Relaxed crystal structures

ScInSe2 (R-3m), relaxed in HSE06+D3:
{"group": "R-3m", "cell": {"a": 3.834, "c": 22.677}, "sites": [["Sc", "3a", 0, 0, 0], ["In", "3b", 0, 0, 0.5], ["Se", "6c", 0, 0, 0.2661]]}

YInSe2 (R-3m), relaxed in HSE06+D3:
{"group": "R-3m", "cell": {"a": 4.046, "c": 22.814}, "sites": [["Y", "3a", 0, 0, 0], ["In", "3b", 0, 0, 0.5], ["Se", "6c", 0, 0, 0.2626]]}

Y2Se3 (Fddd), relaxed in HSE06+D3:
{"group": "Fddd", "origin": 2, "cell": {"a": 11.3, "b": 8.038, "c": 24.078}, "sites": [["Y", "16g", 0.125, 0.125, 0.0411], ["Y", "16g", 0.125, 0.125, 0.3772], ["Se", "16f", 0.125, 0.3726, 0.125], ["Se", "32h", 0.3749, 0.1292, 0.0428]]}

TlYSe2 (R-3m), relaxed in HSE06+D3:
{"group": "R-3m", "cell": {"a": 4.085, "c": 22.844}, "sites": [["Y", "3a", 0, 0, 0], ["Tl", "3b", 0, 0, 0.5], ["Se", "6c", 0, 0, 0.2638]]}

TlYS2 (R-3m), relaxed in HSE06+D3:
{"group": "R-3m", "cell": {"a": 3.95, "c": 22.14}, "sites": [["Y", "3a", 0, 0, 0], ["Tl", "3b", 0, 0, 0.5], ["S", "6c", 0, 0, 0.2662]]}

TlLuSe2 (R-3m), relaxed in HSE06+D3:
{"group": "R-3m", "cell": {"a": 4.016, "c": 22.905}, "sites": [["Lu", "3a", 0, 0, 0], ["Tl", "3b", 0, 0, 0.5], ["Se", "6c", 0, 0, 0.265]]}

TlNdSe2 (R-3m), relaxed in HSE06+D3:
{"group": "R-3m", "cell": {"a": 4.222, "c": 22.754}, "sites": [["Nd", "3a", 0, 0, 0], ["Tl", "3b", 0, 0, 0.5], ["Se", "6c", 0, 0, 0.2613]]}

TlYSe2 (P-3m1), relaxed in HSE06+D3:
{"group": "P-3m1", "cell": {"a": 4.07, "c": 7.79}, "sites": [["Y", "1a", 0, 0, 0], ["Tl", "1b", 0, 0, 0.5], ["Se", "2d", "1/3", "2/3", 0.2054]]}

TlYSe2 (P63/mmc), relaxed in HSE06+D3:
{"group": "P6_3/mmc", "cell": {"a": 4.076, "c": 15.307}, "sites": [["Y", "2a", 0, 0, 0], ["Tl", "2d", "1/3", "2/3", 0.75], ["Se", "4f", "1/3", "2/3", 0.1039]]}

TlHoSe2 (R-3m), relaxed in HSE06+D3:
{"group": "R-3m", "cell": {"a": 4.06, "c": 22.862}, "sites": [["Ho", "3a", 0, 0, 0], ["Tl", "3b", 0, 0, 0.5], ["Se", "6c", 0, 0, 0.2642]]}

TlDySe2 (R-3m), relaxed in HSE06+D3:
{"group": "R-3m", "cell": {"a": 4.074, "c": 22.841}, "sites": [["Dy", "3a", 0, 0, 0], ["Tl", "3b", 0, 0, 0.5], ["Se", "6c", 0, 0, 0.2638]]}

LuGaS2 (R-3m), relaxed in HSE06+D3:
{"group": "R-3m", "cell": {"a": 3.846, "c": 21.402}, "sites": [["Lu", "3a", 0, 0, 0], ["Ga", "3b", 0, 0, 0.5], ["S", "6c", 0, 0, 0.2639]]}

TlYSe2 (Fd-3m), relaxed in HSE06+D3:
{"group": "Fd-3m", "origin": 2, "cell": {"a": 12.079}, "sites": [["Y", "16d", 0.5, 0.5, 0.5], ["Tl", "16c", 0, 0, 0], ["Se", "32e", 0.2633, 0.2633, 0.2633]]}

TlYSe2 (I4/mcm), relaxed in HSE06+D3:
{"group": "I4/mcm", "cell": {"a": 7.714, "c": 7.356}, "sites": [["Tl", "4a", 0, 0, 0.25], ["Y", "4b", 0, 0.5, 0.25], ["Se", "8h", 0.1866, 0.6866, 0]]}
